Relaxed surfaces of MgGaAu2 (P63/mmc)

Miller indices refer to the conventional cell with roughly a = 4.4 Å, c = 8.5 Å. A slab's termination, or an adsorbate's site, needn't be the most stable one. Unless it was free, the lattice is the bulk crystal's, which may come from another functional.

A (10-11) slab (24 Au, 12 Ga and 12 Mg atoms), relaxed in r2SCAN:
48
Lattice="4.3874 0 0 0 18.9486 0 0 0 24.7619" pbc="T T F"
Ga 0 5.161 7.65
Mg 2.194 1.331 7.887
Mg 0 10.697 7.871
Au 2.194 9.081 8.173
Au 0 18.658 8.247
Ga 0 7.654 8.418
Au 2.194 4.104 8.596
Au 0 13.615 8.82
Ga 2.194 17.369 8.757
Au 2.194 11.73 9.087
Au 0 2.358 9.17
Au 2.194 6.675 9.733
Au 0 16.196 9.678
Mg 2.194 14.469 10.322
Mg 0 4.933 10.555
Ga 0 11.842 10.628
Ga 2.194 2.394 10.693
Mg 2.194 9.377 10.94
Mg 0 18.899 11.015
Au 0 7.616 11.388
Au 2.194 17.107 11.499
Au 2.194 12.163 12.057
Au 0 2.7 12.167
Ga 2.194 6.427 12.381
Ga 0 15.901 12.381
Au 0 10.153 12.595
Au 2.194 0.69 12.705
Au 2.194 14.695 13.262
Au 0 5.238 13.373
Mg 0 12.902 13.747
Mg 2.194 3.477 13.822
Ga 0 1.011 14.134
Ga 2.194 10.459 14.069
Mg 0 7.92 14.206
Mg 2.194 17.333 14.44
Au 2.194 6.178 15.029
Au 0 15.606 15.084
Au 0 10.495 15.592
Au 2.194 1.123 15.675
Au 0 18.186 15.942
Ga 2.194 14.433 16.005
Au 2.194 8.749 16.166
Ga 0 5.199 16.344
Au 0 13.144 16.515
Au 2.194 3.772 16.589
Mg 0 2.156 16.891
Mg 2.194 11.522 16.875
Ga 0 7.693 17.112

A (10-11) slab (12 Au, 6 Ga and 6 Mg atoms), relaxed in r2SCAN with the first 10 atoms held:
24
Lattice="4.3874 0 0 2.1937 9.4743 0 0 0 24.4719" pbc="T T F"
Mg 4.387 4.947 10.351
Ga 2.194 2.451 10.641
Mg 2.194 9.43 10.931
Au 4.387 7.647 11.533
Au 4.387 2.656 12.113
Ga 2.194 6.427 12.381
Au 2.194 0.723 12.649
Au 4.387 5.207 13.229
Mg 2.194 3.423 13.831
Ga 4.387 0.928 14.121
Ga 4.385 5.175 7.515
Mg 2.194 1.259 7.893
Au 2.195 9.127 8.212
Ga 4.387 7.654 8.381
Au 2.193 4.136 8.539
Au 4.387 2.344 9.087
Au 2.192 6.723 9.741
Mg 4.39 7.844 14.421
Au 2.194 6.093 15.057
Au 2.197 1.043 15.664
Au 2.2 8.655 15.949
Ga 4.389 4.959 15.996
Au 2.195 3.682 16.586
Mg 4.389 2.036 16.917

A (10-12) slab (16 Au, 8 Ga and 8 Mg atoms), relaxed in r2SCAN with the first 12 atoms held:
32
Lattice="4.3874 0 0 0 11.5357 0 0 0 24.8375" pbc="T T F"
Ga 2.194 0.762 10.495
Ga 0 6.53 10.495
Au 2.194 5.11 10.936
Mg 0 3.229 10.972
Au 2.194 10.044 11.889
Au 0 0.512 11.96
Au 0 5.446 12.913
Mg 2.194 7.328 12.877
Ga 2.194 4.027 13.354
Ga 0 9.795 13.354
Mg 2.194 0.726 13.83
Au 0 2.607 13.794
Ga 2.194 8.866 7.425
Au 0 10.267 7.351
Mg 2.194 0.393 7.522
Ga 0 3.892 7.956
Au 0 7.468 8.03
Mg 2.194 5.786 8.154
Au 2.194 3.042 8.903
Au 0 1.087 8.985
Au 2.194 7.966 10.04
Mg 0 9.79 10.071
Au 0 7.555 14.653
Au 2.194 9.534 14.861
Au 2.194 3.107 15.827
Mg 0 4.814 15.776
Au 2.194 6.263 16.279
Ga 0 1.715 16.398
Mg 0 10.208 16.466
Au 2.194 0.312 16.603
Au 0 7.622 17.45
Ga 2.194 8.785 17.668

A (11-20) slab (20 Au, 10 Ga and 10 Mg atoms), relaxed in r2SCAN:
40
Lattice="7.5992 0 0 0 8.679 0 0 0 23.0948" pbc="T T F"
Ga 0 0 7.026
Ga 0 4.34 7.026
Au 5.128 0.775 7.208
Au 5.128 3.564 7.208
Au 2.471 5.115 7.208
Au 2.471 7.904 7.208
Mg 2.683 2.17 7.325
Mg 4.916 6.509 7.325
Ga 3.8 0 9.337
Ga 3.8 4.34 9.337
Au 1.237 0.789 9.37
Mg 6.355 2.17 9.361
Au 1.237 3.55 9.37
Au 6.363 5.129 9.37
Mg 1.244 6.509 9.361
Au 6.363 7.89 9.37
Ga 0 0 11.547
Au 5.058 0.791 11.547
Mg 2.519 2.17 11.547
Au 5.058 3.548 11.547
Ga 0 4.34 11.547
Au 2.541 5.131 11.547
Mg 5.08 6.509 11.547
Au 2.541 7.888 11.547
Au 1.237 0.789 13.725
Mg 6.355 2.17 13.734
Au 1.237 3.55 13.725
Au 6.363 5.129 13.725
Mg 1.244 6.509 13.734
Au 6.363 7.89 13.725
Ga 3.8 0 13.758
Ga 3.8 4.34 13.758
Mg 2.683 2.17 15.77
Mg 4.916 6.509 15.77
Au 5.128 0.775 15.887
Au 5.128 3.564 15.887
Au 2.471 5.115 15.887
Au 2.471 7.904 15.887
Ga 0 0 16.069
Ga 0 4.34 16.069

A (20-23) slab (28 Au, 14 Ga and 14 Mg atoms), relaxed in r2SCAN with the first 17 atoms held:
56
Lattice="4.3874 0 0 2.1937 20.7661 0 0 0 25.7007" pbc="T T F"
Ga 2.194 16.595 11.262
Mg 2.194 8.373 11.924
Au 4.387 15.25 11.894
Au 4.387 1.496 11.954
Ga 4.387 10.882 12.056
Au 4.387 6.514 12.218
Mg 2.194 13.391 12.189
Au 4.387 20.268 12.159
Ga 2.194 5.169 12.85
Au 4.387 3.824 13.482
Au 2.194 10.837 13.542
Mg 4.387 17.713 13.512
Ga 2.194 20.222 13.644
Au 4.387 8.842 13.747
Mg 2.194 1.965 13.777
Au 2.194 15.854 13.806
Ga 4.387 14.509 14.438
Mg 2.192 0.734 7.608
Ga 2.193 11.218 7.628
Au 4.387 12.441 7.681
Au 2.192 19.821 7.676
Ga 4.386 4.689 7.909
Ga 4.386 18.451 7.918
Au 2.194 13.946 8.691
Au 2.195 17.103 8.663
Au 2.191 3.539 8.763
Au 4.385 1.655 8.919
Au 2.195 8.525 9.045
Mg 4.387 15.452 8.963
Ga 4.387 7.028 9.084
Mg 4.388 10.082 9.072
Au 2.193 5.959 10.29
Au 4.387 12.925 10.448
Mg 2.194 19.762 10.405
Ga 2.194 1.547 10.487
Au 2.193 10.98 10.546
Au 4.388 17.936 10.613
Mg 4.386 4.049 10.729
Mg 4.387 6.26 15.113
Au 2.194 13.165 15.075
Ga 2.194 8.846 15.201
Au 4.389 20.031 15.188
Mg 4.388 11.384 15.3
Au 2.194 4.439 15.45
Au 2.196 18.143 15.536
Ga 4.387 3.14 16.172
Au 2.193 1.778 16.493
Mg 4.388 0.111 16.577
Ga 4.39 17.426 16.596
Au 2.192 6.851 16.732
Mg 2.195 15.561 16.66
Au 4.387 8.773 16.757
Au 4.388 13.963 17.034
Ga 2.196 12.659 17.806
Mg 2.194 9.613 18.101
Au 4.39 11.288 18.087

A (10-13) slab (40 Au, 20 Ga and 20 Mg atoms), relaxed in r2SCAN:
80
Lattice="8.7748 0 0 2.1937 14.3268 0 0 0 25.8287" pbc="T T F"
Ga 8.784 3.605 7.706
Au 8.778 6.25 8.101
Ga 2.165 7.972 8.123
Ga 6.594 7.975 8.124
Au 0.011 0.052 8.202
Au 4.412 0.805 8.204
Mg 2.487 4.823 8.203
Mg 6.294 4.819 8.211
Au 8.787 9.264 8.283
Au 4.311 9.455 8.312
Au 1.968 2.141 8.428
Au 6.838 2.137 8.435
Au 4.387 6.646 8.352
Mg 2.184 11.335 8.528
Mg 6.587 10.927 8.7
Ga 4.53 13.828 9.014
Ga 8.67 13.818 9.075
Au 8.78 11.406 10.169
Au 4.394 11.502 10.21
Mg 8.781 1.909 10.494
Mg 4.386 2.038 10.5
Ga 4.389 5.242 10.557
Ga 8.773 5.29 10.573
Au 2.181 6.721 10.576
Au 6.596 6.724 10.559
Au 6.601 13.362 10.72
Au 2.17 3.769 10.836
Au 6.603 3.768 10.837
Mg 4.39 8.477 10.889
Mg 8.773 8.479 10.901
Au 2.156 13.32 10.856
Ga 2.195 10.854 11.675
Ga 6.587 10.916 11.749
Mg 4.406 13.246 12.585
Mg 8.746 13.232 12.603
Au 4.384 3.759 12.828
Au 2.194 8.407 12.804
Au 6.577 8.395 12.792
Ga 2.194 2.235 12.914
Ga 6.581 2.235 12.914
Au 8.777 3.774 12.864
Au 4.386 0.695 12.965
Au 8.778 0.711 13.001
Au 4.387 10.389 13.024
Au 8.778 10.401 13.037
Mg 2.175 5.55 13.244
Mg 6.61 5.564 13.226
Ga 8.768 7.88 14.08
Ga 4.386 7.942 14.154
Mg 2.191 10.319 14.94
Mg 6.582 10.317 14.928
Au 2.217 0.7 14.993
Au 6.56 0.701 14.992
Au 4.426 5.476 14.972
Au 8.754 5.434 15.109
Mg 8.776 2.431 15.329
Mg 4.381 2.56 15.335
Au 4.4 12.075 15.252
Au 8.76 12.072 15.269
Ga 6.582 13.506 15.256
Ga 2.193 13.554 15.272
Au 2.187 7.294 15.619
Au 6.576 7.39 15.66
Ga 2.051 4.968 16.815
Ga 6.686 4.978 16.754
Mg 8.768 7.869 17.129
Mg 4.397 7.461 17.301
Au 2.42 2.328 17.4
Au 6.324 2.332 17.394
Au 2.27 9.341 17.517
Au 6.568 9.531 17.546
Au 2.194 12.15 17.476
Au 8.75 3.664 17.624
Au 4.377 4.417 17.627
Mg 4.094 13.973 17.626
Mg 9.062 13.977 17.618
Ga 4.416 10.824 17.706
Ga 8.762 10.821 17.705
Au 6.578 12.546 17.728
Ga 4.379 0.864 18.123

A (10-10) slab (12 Au, 6 Ga and 6 Mg atoms), relaxed in r2SCAN:
24
Lattice="4.3874 0 0 0 8.679 0 0 0 25.7188" pbc="T T F"
Ga 0 4.715 7.093
Au 2.194 5.021 8.316
Au 2.194 7.753 8.648
Mg 2.194 2.107 8.686
Au 0 0.726 9.638
Au 0 3.512 9.689
Mg 0 6.487 9.717
Ga 2.194 4.332 10.923
Ga 2.194 0.097 10.995
Mg 0 2.151 12.249
Au 0 5.115 12.194
Au 0 7.891 12.232
Au 2.194 0.776 13.525
Au 2.194 3.552 13.487
Mg 2.194 6.491 13.469
Ga 0 4.436 14.724
Ga 0 8.672 14.796
Mg 2.194 2.148 16.002
Au 2.194 7.852 16.03
Au 2.194 5.065 16.081
Mg 0 6.447 17.033
Au 0 3.413 17.071
Au 0 0.681 17.403
Ga 2.194 0.376 18.626

A (21-30) slab (32 Au, 16 Ga and 16 Mg atoms), relaxed in r2SCAN:
64
Lattice="8.679 0 0 0 11.6079 0 0 0 25.8089" pbc="T T F"
Ga 4.74 11.487 7.163
Au 5.079 9.038 7.731
Mg 2.154 8.945 7.941
Au 7.802 9.019 7.879
Au 0.791 6.527 8.214
Au 3.585 6.55 8.156
Mg 6.488 6.63 8.254
Ga 4.39 4.15 8.407
Ga 8.626 4.111 8.467
Au 5.042 1.73 8.889
Au 7.865 1.716 9.059
Mg 2.13 1.621 9.218
Au 0.718 10.83 9.461
Au 3.503 10.809 9.57
Mg 6.532 10.875 9.59
Ga 0.106 8.275 10.103
Ga 4.308 8.284 10.072
Mg 2.177 5.772 10.548
Au 5.126 5.799 10.584
Au 7.892 5.778 10.561
Au 3.572 3.346 10.922
Mg 6.492 3.314 10.922
Au 0.786 3.338 11
Ga 8.651 0.815 11.416
Ga 4.351 0.864 11.392
Mg 2.146 9.967 11.949
Au 5.123 9.984 11.945
Au 7.888 9.944 11.978
Au 0.785 7.467 12.491
Au 3.546 7.503 12.472
Mg 6.511 7.477 12.463
Ga 4.294 4.977 12.901
Ga 8.634 4.972 12.908
Au 7.885 2.447 13.337
Mg 2.172 2.472 13.346
Au 5.125 2.482 13.318
Au 3.549 0.006 13.831
Au 0.783 11.574 13.864
Mg 6.485 11.59 13.86
Ga 0.012 9.086 14.417
Ga 4.312 9.135 14.392
Au 5.126 6.611 14.809
Mg 2.152 6.636 14.887
Au 7.911 6.603 14.887
Au 0.787 4.151 15.225
Au 3.552 4.172 15.248
Mg 6.516 4.178 15.26
Ga 4.446 1.675 15.706
Ga 8.647 1.666 15.737
Mg 2.192 10.683 16.219
Au 7.843 10.749 16.239
Au 5.057 10.727 16.348
Mg 6.469 8.328 16.591
Au 3.526 8.234 16.75
Au 0.702 8.22 16.92
Ga 4.286 5.838 17.341
Ga 0.05 5.8 17.402
Mg 2.148 3.319 17.555
Au 5.131 3.423 17.595
Au 7.924 3.4 17.653
Au 3.463 0.931 17.93
Mg 6.494 1.005 17.867
Au 0.739 0.912 18.078
Ga 0.401 10.07 18.646

A (11-21) slab (20 Au, 10 Ga and 10 Mg atoms), relaxed in r2SCAN with the first 16 atoms held:
40
Lattice="7.5992 0 0 3.7996 8.952 0 0 0 24.7635" pbc="T T F"
Ga 3.8 3.67 10.35
Au 6.333 4.423 10.541
Mg 8.866 5.773 10.882
Au 6.333 7.123 11.223
Ga 3.8 7.877 11.414
Au 8.866 8.631 11.604
Mg 2.533 1.028 11.945
Au 5.066 2.378 12.286
Ga 7.599 3.132 12.477
Au 2.533 3.886 12.668
Mg 5.066 5.236 13.009
Au 10.132 6.585 13.35
Ga 7.599 7.339 13.54
Au 5.066 8.093 13.731
Mg 6.333 0.491 14.072
Au 1.267 1.841 14.413
Ga 7.663 1.657 7.35
Au 5.228 0.893 7.752
Mg 2.78 2.167 7.888
Au 5.153 3.651 8.029
Ga 7.661 4.322 8.101
Au 2.525 4.934 8.465
Mg 4.968 6.302 8.836
Au 10.135 7.622 9.101
Au 1.267 0.135 9.182
Ga 7.551 8.33 9.172
Mg 6.429 1.508 10.074
Au 1.241 2.825 10.209
Ga 3.814 2.496 14.581
Au 6.382 3.428 14.757
Mg 8.762 4.741 15.049
Au 6.311 6.138 15.602
Ga 3.873 7.064 15.86
Au 8.89 7.544 15.903
Mg 6.491 8.901 16.122
Au 5.165 1.319 16.493
Ga 7.64 1.856 16.808
Au 2.51 2.624 16.927
Mg 4.928 4.131 16.929
Au 2.586 5.345 17.217

A (11-22) slab (24 Au, 12 Ga and 12 Mg atoms), relaxed in r2SCAN:
48
Lattice="7.5992 0 0 0 9.7249 0 0 0 26.0666" pbc="T T F"
Ga 0.053 1.003 7.494
Au 5.134 0.707 7.797
Au 6.417 5.51 7.898
Mg 2.714 1.87 8.338
Mg 1.126 6.656 8.447
Ga 0.2 3.48 8.484
Au 6.343 8.091 8.742
Au 5.114 3.249 8.845
Ga 3.779 8.658 9.015
Au 1.317 9.361 9.312
Au 2.488 4.485 9.362
Mg 4.988 5.798 10.154
Mg 6.319 0.915 10.279
Au 1.168 2.162 10.71
Au 2.535 6.987 10.739
Ga 3.762 2.903 11.081
Ga 7.567 7.798 11.065
Au 5.016 8.429 11.431
Au 6.325 3.57 11.474
Mg 1.231 4.795 11.992
Mg 2.484 9.681 12.011
Au 4.994 1.188 12.712
Au 6.311 6.058 12.675
Ga 7.575 1.881 13.029
Ga 3.775 6.769 13.038
Au 2.512 2.592 13.391
Au 1.194 7.462 13.355
Mg 5.031 3.854 14.075
Mg 6.284 8.693 14.056
Au 1.216 0.221 14.635
Au 2.525 5.079 14.593
Ga 3.767 0.851 15.001
Ga 7.562 5.746 14.986
Au 6.334 1.662 15.328
Au 4.968 6.487 15.357
Mg 2.52 7.734 15.787
Mg 1.188 2.851 15.913
Au 6.288 4.164 16.705
Au 5.117 9.014 16.754
Ga 7.579 9.717 17.052
Au 1.314 5.4 17.222
Au 2.543 0.558 17.325
Mg 4.925 1.993 17.62
Ga 4 5.169 17.583
Mg 6.514 6.779 17.729
Au 2.618 3.14 18.168
Au 1.335 7.942 18.269
Ga 3.852 7.647 18.572

A (20-21) slab (24 Au, 12 Ga and 12 Mg atoms), relaxed in r2SCAN with the first 20 atoms held:
48
Lattice="4.3874 0 0 2.1937 17.769 0 0 0 26.5377" pbc="T T F"
Ga 2.194 7.666 11.026
Mg 4.387 14.295 11.181
Au 4.387 3.915 11.502
Au 4.387 17.174 11.811
Ga 2.194 11.905 11.954
Au 4.387 6.635 12.097
Au 2.194 2.126 12.407
Mg 4.387 9.515 12.728
Ga 2.194 16.144 12.882
Mg 2.194 5.005 13.037
Au 4.387 12.394 13.358
Au 2.194 7.884 13.667
Ga 4.387 2.614 13.81
Au 4.387 15.114 13.953
Au 2.194 10.604 14.263
Mg 2.194 0.224 14.583
Ga 4.387 6.853 14.738
Mg 2.194 13.483 14.893
Au 2.194 3.103 15.214
Au 2.194 16.362 15.523
Mg 2.193 1.753 7.619
Au 2.192 4.739 7.953
Au 4.387 0.227 8.274
Au 2.193 7.393 8.494
Au 4.387 3.003 8.633
Ga 4.387 16.845 9.084
Mg 4.386 5.838 9.242
Mg 2.193 10.282 9.286
Au 2.193 13.216 9.807
Au 4.387 8.696 9.875
Ga 2.193 3.395 10.144
Au 2.193 15.9 10.209
Au 4.387 11.431 10.482
Mg 4.388 1.016 10.962
Ga 4.387 11.004 15.64
Au 2.194 5.817 15.849
Au 4.388 1.403 16.208
Mg 2.193 8.694 16.314
Mg 4.387 4.227 16.554
Ga 4.389 15.746 17.043
Au 2.194 11.519 17.15
Ga 2.194 0.595 17.408
Au 4.388 6.954 17.417
Au 2.195 14.325 17.497
Au 4.388 9.778 17.965
Mg 4.388 12.807 18.084
Ga 2.194 6.829 18.745
Ga 2.194 9.431 19.262
